Relaxed structures: amorphous Ga25Si15Se32S28

A learned potential made each cell by melting and quenching, and DFT then relaxed it at 0 K.

A cell of the glass, with its volume free (Ga24S27Se31Si15), relaxed in r2SCAN+rVV10:
97
Lattice="13.6867 0 0 0 13.6867 0 0 0 13.6867" pbc="T T T"
S 0.027 11.226 0.042
S 5.974 4.654 0.17
S 11.712 3.959 0.33
Ga 10.396 6.008 0.362
Ga 7.265 6.598 0.401
Se 10.819 0.434 0.534
Ga 1.595 12.872 0.614
S 5.816 8.271 0.742
Ga 7.876 3.613 0.946
Se 11.922 7.757 0.861
Se 7.229 12.32 0.923
Se 3.464 11.599 1.31
Se 1.144 1.11 1.929
S 8.822 5.516 1.907
S 2.975 6.695 1.941
Ga 10.525 9.595 1.897
Ga 5.895 0.381 1.965
Ga 5.563 4.223 2.514
Si 4.893 7.527 2.512
Ga 12.491 0.051 2.726
S 7.133 2.415 2.699
S 3.561 3.331 2.838
Si 7.48 11.132 2.83
Se 8.469 9.084 2.922
Se 12.061 10.76 3.192
Se 0.36 4.739 3.296
Si 2.638 5.15 3.414
S 6.031 6.135 3.646
S 4.322 9.153 3.823
Ga 2.251 0.247 3.931
Si 4.598 13.214 3.882
Se 8.684 12.799 3.995
Si 5.53 10.936 4.132
Ga 1.523 10.021 4.25
S 11.799 2.01 4.37
Se 13.136 8.076 4.731
Ga 10.699 11.718 4.944
Ga 13.635 3.07 5.092
Se 10.193 5.532 5.118
S 0.542 12.666 5.056
Se 3.017 5.877 5.504
Ga 0.664 6.198 5.46
Ga 11.861 0.082 5.649
Se 5.497 0.735 5.674
S 1.903 1.895 5.709
Ga 7.166 12.773 5.962
S 6.292 10.707 6.1
Se 9.879 9.838 6.261
Ga 12.065 8.777 6.73
Se 2.557 9.588 6.659
Si 0.884 0.255 6.765
Ga 8.472 5.137 6.815
S 6.312 4.347 6.911
Se 13.47 4.541 7.043
Si 11.267 5.371 7.102
Se 7.824 7.347 7.546
S 12.751 0.845 7.615
S 13.004 10.76 7.698
Se 8.876 13.274 7.693
Si 1.473 10.773 8.134
Si 6.161 6.037 8.209
S 11.629 7.152 8.219
Se 2.208 12.993 8.306
Se 9.998 4.012 8.363
S 4.239 7.008 8.4
Ga 9.476 10.867 8.493
S 5.569 12.674 9.137
Si 7.326 0.159 9.283
Ga 11.606 10.769 9.629
Se 6.82 2.299 9.662
Se 7.702 9.732 9.723
S 2.923 4.066 9.886
Si 4.181 5.81 10.138
Se 1.93 9.98 10.216
S 6.246 5.419 10.33
Si 6.54 11.424 10.557
Se 12.474 12.778 10.746
Se 13.378 5.647 10.939
Se 12.412 8.93 10.919
S 11.98 2.37 11.21
Se 8.241 13.032 11.299
Si 1.841 4.957 11.469
Ga 0.86 11.647 11.509
Ga 7.013 1.409 11.884
Se 3.192 6.685 12.006
S 5.237 10.735 11.993
S 2.228 13.432 12.091
Se 9.005 6.82 12.244
Si 13.073 3.883 12.256
Ga 10.754 8.663 12.485
S 8.743 2.975 12.6
Si 10.772 2.253 12.93
Ga 4.24 12.534 12.945
S 1.331 3.501 12.983
Ga 11.752 12.179 12.971
Se 5.12 1.18 13.341
Se 9.853 10.695 13.388

A cell of the glass, with its volume free (Ga26S29Se33Si15), relaxed in r2SCAN+rVV10:
103
Lattice="13.9586 0 0 0 13.9586 0 0 0 13.9586" pbc="T T T"
Se 1.018 11.69 0.071
Se 9.577 1.698 0.384
Se 10.164 5.18 0.565
Se 6.581 12.563 0.628
S 0.737 1.52 1.094
Se 3.117 7.857 1.212
Ga 0.529 9.346 1.202
Ga 4.8 9.502 1.378
Si 7.908 10.91 1.489
Ga 13.166 13.408 1.539
Si 9.599 3.363 1.978
Se 6.961 8.936 2.136
Se 4.95 1.306 2.388
Se 7.497 4.065 2.608
Si 5.575 13.054 2.579
Se 3.856 11.445 2.752
Se 10.903 8.822 2.983
Se 3.471 4.639 3.215
Se 0.066 6.436 3.212
Ga 2.346 6.968 3.269
S 8.896 11.592 3.303
Se 11.258 3.093 3.438
Si 6.728 2.153 3.543
S 8.394 0.877 3.564
S 0.364 10.454 3.678
Ga 13.155 8.539 3.859
Si 7.417 12.974 4.018
S 13.725 0.047 4.337
S 9.695 5.992 4.784
Se 6.198 6.757 4.823
S 0.304 3.427 4.97
Si 2.385 3.602 5.033
Si 10.39 8.014 4.99
S 2.708 8.353 5.141
Ga 3.525 10.569 5.107
S 2.943 1.554 5.172
Ga 4.934 4.762 5.225
Ga 0.428 12.059 5.299
Si 0.841 1.415 5.523
Se 6.042 2.688 5.71
Ga 10.434 2.809 5.747
Se 10.545 0.321 5.994
Si 8.207 6.725 6.092
S 12.292 8.021 6.064
Se 6.659 13.036 6.128
S 8.779 8.778 6.199
S 2.464 12.121 6.248
Ga 4.608 7.882 6.31
S 5.422 10.024 6.424
S 3.144 4.803 6.621
Ga 8.264 3.332 6.747
S 11.805 3.987 7.101
S 13.065 11.789 7.267
Ga 8.583 13.736 7.355
S 0.543 0.967 7.568
Ga 12.414 9.694 7.671
Se 7.988 5.505 7.945
Ga 11.413 13.269 8.028
Ga 13.1 2.612 8.238
S 8.001 1.779 8.523
Se 4.205 7.395 8.591
S 0.386 8.533 8.679
Ga 4.905 9.665 8.717
S 9.549 12.249 8.734
Se 10.915 9.218 9.401
Se 3.872 0.751 9.541
Se 11.605 1.214 9.603
Se 0.796 3.992 9.565
Se 3.115 11.099 9.579
Ga 6.025 2.016 9.666
Se 5.071 4.183 9.847
S 11.865 5.886 9.814
Si 12.596 7.833 10.02
Se 6.863 10.458 9.966
Ga 6.375 6.589 10.166
Si 1.26 9.892 10.204
Ga 2.289 2.361 10.524
S 13.77 11.405 10.545
Ga 13.216 4.842 11.306
S 9.144 3.93 11.376
Ga 5.11 11.442 11.391
S 1.049 0.591 11.548
Ga 12.731 0.829 11.666
Se 9.002 7.553 11.78
Ga 4.741 13.822 11.76
S 1.678 8.662 11.863
Se 6.574 1.472 12.017
Si 13.587 8.028 12.127
Ga 5.281 3.571 12.201
Ga 7.549 9.346 12.338
S 12.404 3.018 12.619
Si 13.286 11.328 12.644
Se 2.847 3.307 12.709
Ga 8.213 5.562 12.747
Se 5.139 9.46 12.849
Se 11.662 12.967 12.774
Si 10.303 3.398 13.02
S 13.719 6.164 13.094
S 12.309 9.447 13.142
Si 1.966 1.215 13.482
Se 5.991 5.416 13.495
Se 9.156 10.688 13.587
S 3.546 13.825 13.69

A cell of the glass, with its volume free (Ga24S27Se31Si15), relaxed in r2SCAN+rVV10:
97
Lattice="13.5106 0 0 0 13.5106 0 0 0 13.5106" pbc="T T T"
Se 4.866 11.323 0.095
S 8.344 12.836 0.188
Ga 3.651 0.545 0.474
S 10.929 2.124 0.474
Ga 6.242 1.105 0.585
Ga 11.292 4.974 0.59
Se 4.94 3.97 1.106
Ga 13.105 1.98 1.387
Se 0.805 9.663 1.429
Se 0.467 4.178 1.524
S 6.301 8.313 1.588
Se 8.795 5.641 1.735
Se 9.818 9.787 1.7
Si 6.095 10.406 1.816
Si 8.208 11.461 1.814
Se 8.105 2.067 2.211
Ga 6.962 4.26 2.412
Ga 8.341 7.877 2.49
Ga 0.689 7.966 3.114
Se 2.694 6.422 3.233
Se 12.035 6.971 3.246
S 5.435 0.372 3.405
Se 13.077 0.858 3.602
S 3.103 2.739 3.687
Ga 1.443 4.355 3.66
Se 8.841 12.348 3.825
Si 7.492 0.638 3.876
Se 5.24 10.285 3.938
S 2.508 12.44 3.977
Se 10.385 3.703 4.071
S 11.925 10.511 4.349
Ga 1.826 1.006 4.535
Si 4.518 12.328 4.552
Se 6.508 4.741 4.745
Si 11.125 8.498 4.684
Se 8.884 8.216 4.818
Se 1.552 9.029 5.113
Ga 12.022 2.46 5.162
Ga 4.538 3.34 5.452
Ga 8.522 3.502 5.52
S 0.087 4.251 5.543
Ga 3.079 7.057 5.587
S 7.782 1.274 5.9
Si 13.104 9.924 6.012
Se 4.857 8.422 6.472
S 11.325 0.7 6.654
S 11.912 8.286 6.679
Ga 5.504 1.561 6.789
Se 3.417 4.979 6.843
Se 1.855 1.412 6.939
Se 4.647 12.778 6.88
Se 0.67 11.394 7.326
Si 1.251 3.781 7.432
Se 7.89 10.545 7.546
Ga 13.365 0.151 7.666
Se 9.369 4.056 7.661
Ga 10.52 2.094 8.404
Se 12.67 3.007 8.62
Ga 6.035 11.47 8.556
Si 4.482 8.436 8.703
S 6.076 2.428 8.824
S 2.658 7.454 9.253
Se 11.29 10.387 9.32
S 13.191 6.612 9.415
S 6.174 7.302 9.401
S 9.513 7.373 9.402
Ga 8.959 9.567 9.409
S 4.344 10.384 9.538
Ga 7.962 4.819 9.825
Ga 11.554 7.931 10.123
Se 0.293 13.361 10.103
S 6.85 12.945 10.336
Ga 12.799 4.638 10.361
Se 10.003 0.743 10.512
Si 5.728 1.325 10.59
Ga 11.665 12.301 10.753
S 4.339 4.772 11.137
Se 3.706 0.957 11.317
S 10.705 4.203 11.323
Si 5.39 6.643 11.259
Si 2.451 8.033 11.312
S 1.007 3.576 11.496
S 1.261 9.804 11.486
Si 0.038 1.716 11.576
Se 8.112 9.667 11.735
Si 11.275 2.21 11.885
S 7.051 2.548 11.956
S 4.356 8.196 12.257
Ga 6.878 11.698 12.32
S 7.021 6.056 12.503
Si 5.832 4.275 12.566
S 1.351 6.751 12.642
Se 11.62 8 12.613
Ga 10.274 10.054 12.834
S 11.65 11.8 12.911
Si 0.366 8.612 13.016
Se 0.725 0.503 13.393

A cell of the glass, with its volume free (Ga26S29Se33Si15), relaxed in r2SCAN+rVV10:
103
Lattice="13.9342 0 0 0 13.9342 0 0 0 13.9342" pbc="T T T"
Se 13.152 10.028 0.011
S 8.431 6.671 0.089
Si 13.233 2.436 0.317
S 0.147 4.334 0.256
Se 0.655 0.665 0.67
Ga 1.732 8.814 0.747
Ga 11.384 13.65 1.012
Se 8.891 13.511 1.09
Ga 4.375 6.592 1.245
Ga 11.183 10.265 1.357
Ga 5.174 0.343 1.577
S 7.595 3.278 1.553
S 4.7 12.062 1.646
S 11.541 2.082 1.697
S 7.416 9.812 1.659
Ga 11.962 6.771 1.847
Si 8.389 7.947 1.784
Se 1.384 11.516 2.214
Ga 1.001 5.025 2.284
S 4.262 8.599 2.304
Ga 7.259 1.121 2.351
S 11.474 12.147 2.742
Se 0.172 7.186 2.777
Se 10.445 8.443 2.846
S 3.24 5.136 2.89
Si 3.194 12.601 3
Se 3.274 1.014 3.068
Si 6.195 8.842 3.144
S 10.881 5.027 3.19
S 7.261 6.968 3.289
Si 11.873 3.167 3.535
Se 0.241 3.213 3.826
Ga 13.576 11.796 3.76
Se 7.073 1.061 4.834
Ga 3.119 6.394 4.925
S 2.559 8.674 4.935
S 6.243 9.985 4.889
Ga 4.671 0.602 5.086
Se 12.77 9.939 5.138
Se 3.812 12.179 5.167
Se 10.783 2.378 5.298
Se 13.785 13.54 5.476
Ga 10.608 4.791 5.644
Se 5.268 6.491 5.864
Ga 4.655 8.824 6.027
Se 9.553 11.835 5.992
Ga 0.2 4.117 6.131
Ga 1.035 9.758 6.257
S 12.508 5.78 6.434
Ga 12.075 12.046 6.369
Se 8.666 5.73 6.53
Ga 1.717 12.069 6.496
S 2.101 5.244 6.666
Se 3.76 1.706 6.913
Ga 7.867 13.591 6.863
S 10.56 8.728 7.525
Se 6.124 12.253 7.664
Se 13.707 2.572 7.836
Si 10.142 10.785 8.015
S 4.713 9.407 8.233
S 0.907 8.815 8.34
Ga 4.47 13.829 8.282
Se 9.051 0.951 8.399
Ga 12.553 4.631 8.509
Ga 1.611 6.572 8.589
Ga 5.855 7.038 8.564
S 11.884 11.873 8.578
Si 8.831 5.092 8.727
Se 2.371 12.484 8.812
S 6.964 4.143 9.143
Ga 2.75 9.984 9.17
Se 10.539 3.834 9.455
Ga 7.312 1.953 9.63
Si 9.934 8.604 9.563
S 8.774 10.448 9.599
S 13.924 5.764 9.905
Se 3.63 6.116 9.868
S 5.115 1.277 10.062
Se 8.667 6.874 10.252
Ga 13.907 3.078 10.562
Se 11.951 8.844 10.639
S 1.971 1.999 11.411
S 2.551 9.379 11.379
S 13.532 13.115 11.549
S 10.137 13.1 11.591
Si 3.612 7.572 11.664
Ga 4.893 0.035 11.983
Se 8.246 2.026 12.117
Se 5.762 8.12 12.229
Si 1.294 0.302 12.35
Se 6.7 12.415 12.334
Se 11.848 2.245 12.439
S 6.248 4.69 12.436
Se 2.928 12.669 12.42
Si 11.854 13.881 12.61
Si 8.456 13.736 12.755
Si 11.515 8.823 12.857
Se 2.659 6.396 13.39
Se 11.713 6.617 13.425
S 9.817 9.967 13.488
Se 4.678 1.866 13.631
Si 6.705 2.998 13.613
Si 6.303 6.418 13.715

A cell of the glass, with its volume free (Ga24S27Se31Si15), relaxed in r2SCAN+rVV10:
97
Lattice="13.5228 0 0 0 13.5228 0 0 0 13.5228" pbc="T T T"
Se 11.178 11.158 0.45
S 5.828 11.597 0.48
Se 9.943 7.561 0.648
S 8.827 0.351 0.745
Se 13.093 4.811 0.676
Se 9.285 3.601 0.9
S 2.153 1.71 1.234
Ga 0.918 6.869 1.166
Ga 10.817 5.518 1.353
Si 2.48 13.129 1.447
S 6.143 6.829 1.539
S 3.223 9.562 1.973
Si 9.799 1.703 2.131
Se 12.966 8.512 2.342
Ga 4.671 12.571 2.279
S 11.94 1.533 2.411
S 2.646 6.295 2.49
S 0.722 12.271 2.452
Se 5.747 1.149 2.783
Ga 12.888 3.725 2.924
Ga 1.323 9.988 3.015
Se 8.202 11.674 3.024
Si 7.499 6.53 3.222
Si 7.39 0.101 3.824
Se 11.092 5.17 3.773
S 4.631 11.091 4.007
Ga 12.657 13.363 3.962
S 8.961 1.616 4.068
Si 1.539 5.745 4.209
Ga 12.904 6.809 4.152
Se 11.359 11.343 4.18
Se 1.162 3.502 4.391
Se 6 5.186 4.425
Se 6.786 8.849 5.185
S 1.52 10.123 5.346
Ga 7.998 10.878 5.271
Se 3.24 0.393 5.587
Ga 12.806 10.205 5.715
Si 4.792 12.276 5.692
S 13.356 0.758 5.815
S 6.836 13.038 5.887
Se 2.685 6.314 6.117
Se 12.343 7.854 6.277
Si 7.123 5.205 6.407
S 9.014 6.277 6.389
Ga 10.015 11.47 6.5
Ga 1.269 8.078 6.657
Si 7.664 7.823 7.018
Se 7.312 3.1 7.108
Ga 11.68 1.421 7.191
Se 9.535 0.237 7.271
Se 4.797 10.774 7.44
S 11.103 3.63 7.608
S 12.088 11.168 7.651
Si 2.941 0.848 7.815
Se 1.775 2.744 7.778
S 6.16 6.549 7.822
S 8.432 9.276 8.354
S 4.901 0.748 8.724
Ga 9.006 3.75 8.668
Se 1.537 9.084 8.878
S 2.097 12.687 8.9
Si 4.181 12.304 9.007
S 12.429 0.696 9.245
Ga 12.833 9.856 9.389
Ga 10.265 0.348 9.595
S 4.722 3.971 9.609
Ga 12.642 3.274 9.706
Ga 2.529 3.623 9.893
Se 0.909 5.39 10.128
Ga 8.719 7.973 10.187
Si 8.819 5.545 10.351
Se 8.685 1.969 10.491
Ga 2.142 7.27 10.623
S 4.443 7.344 10.596
S 5.204 11.473 10.741
Se 11.209 8.628 10.863
S 13.194 11.408 11.02
Se 9.52 12.085 11.162
S 1.815 2.019 11.389
Ga 5.017 5.138 11.439
Se 10.842 5.081 11.401
Si 11.39 10.726 11.758
S 7.348 5.215 11.99
Ga 4.96 9.124 11.975
Se 7.44 9.04 12.074
Ga 10.214 2.894 12.159
Se 11.928 1.213 12.548
Se 5.196 1.257 12.557
Se 1.1 8.28 12.641
Si 4.696 12.587 12.557
Se 2.394 12.173 12.77
Si 3.177 2.336 12.916
Si 10.437 13.151 13.096
Ga 2.984 9.711 13.312
Se 3.858 4.463 13.428
Ga 7.722 7.064 13.499

A cell of the glass, with its volume free (Ga26S29Se33Si15), relaxed in r2SCAN+rVV10:
103
Lattice="13.8772 0 0 0 13.8772 0 0 0 13.8772" pbc="T T T"
Se 11.803 6.617 0.159
Ga 8.211 1.701 0.465
Se 10.171 2.957 0.743
S 2.96 1.334 1.068
Si 13.436 13.412 1.358
Se 1.541 6.465 1.521
Se 11.181 13.125 1.543
S 5.161 6.105 1.674
S 3.607 9.337 1.826
S 0.92 11.774 1.784
Se 11.698 9.72 2.199
Se 5.695 12.078 2.178
Si 3.426 7.229 2.358
Ga 11.75 7.211 2.587
S 13.657 1.18 2.659
Se 7.505 1.332 2.836
Si 1.886 1.501 2.888
Si 13.635 10.615 3.057
S 12.614 4.205 3.159
Si 5.082 10.052 3.166
Se 6.975 8.694 3.258
Se 9.665 6.571 3.373
Ga 0.093 7.026 3.387
S 2.11 3.532 3.611
Si 5.776 6.664 3.603
Ga 7.438 12.948 3.639
Ga 11.02 12.8 3.868
Se 9.196 11.196 3.965
S 0.953 9.212 4.139
Ga 9.231 2.613 4.159
Ga 10.64 4.611 4.324
Se 2.787 0.04 4.372
Si 0.26 3.952 4.604
Se 3.781 7.002 4.618
S 7.018 5.46 4.79
Se 13.09 11.994 4.88
S 10.582 0.792 5.096
Se 4.604 10.509 5.312
S 0.632 5.97 5.467
Ga 6.661 9.231 5.719
Ga 13.361 9.75 5.915
Se 11.441 8.484 5.961
Se 7.15 13.058 6.107
Se 13.746 2.486 6.243
Si 8.345 10.981 6.182
Ga 1.85 1.154 6.274
S 8.157 2.507 6.367
Si 6.886 6.916 6.42
Si 9.013 0.634 6.581
Ga 12.449 6.399 6.619
Se 11.021 4.581 6.7
S 3.637 1.853 7.513
S 1.052 9.725 7.606
S 5.403 6.02 7.666
S 0.575 13.589 7.747
S 8.534 6.938 7.781
Ga 5.982 3.052 8.016
Ga 9.578 11.521 8.252
Se 9.9 0.018 8.514
Ga 1.661 11.766 8.46
Se 2.589 6.738 8.828
Se 4.074 11.948 8.76
S 12.863 6.962 8.912
Si 6.989 6.267 9.08
Ga 4.077 0.539 9.265
Ga 13.604 9.098 9.426
Se 11.711 10.749 9.459
S 0.396 3.949 9.56
S 6.273 0.825 9.742
Si 0.715 5.996 9.846
Ga 0.658 0.445 9.988
Se 7.627 4.361 10.085
S 8.344 10.954 10.111
S 6.222 7.804 10.371
S 12.534 1.316 10.475
Ga 3.995 6.983 10.783
Se 0.98 11.928 10.786
Se 9.889 7.742 10.878
Si 10.044 9.993 10.919
Se 2.561 1.51 10.98
Se 10.991 4.386 10.989
Ga 3.371 11.461 11.052
Si 12.975 3.278 11.184
Si 0.84 8.675 11.564
Ga 6.278 0.547 11.941
S 0.739 6.565 11.889
Se 3.151 9.133 11.864
Ga 7.868 7.826 12.147
Ga 6.422 4.571 12.171
Se 4.138 5.182 12.283
Se 4.591 12.726 12.742
S 10.434 10.602 12.888
Se 8.228 13.4 13.036
Se 0.12 3.545 13.197
Ga 10.147 4.902 13.19
S 13.73 13.707 13.21
Ga 1.361 1.522 13.334
S 6.278 2.475 13.277
S 0.138 9.626 13.281
S 7.958 5.848 13.403
Ga 11.869 9.016 13.644
Ga 6.619 11.61 13.644
Se 6.888 9.286 13.76
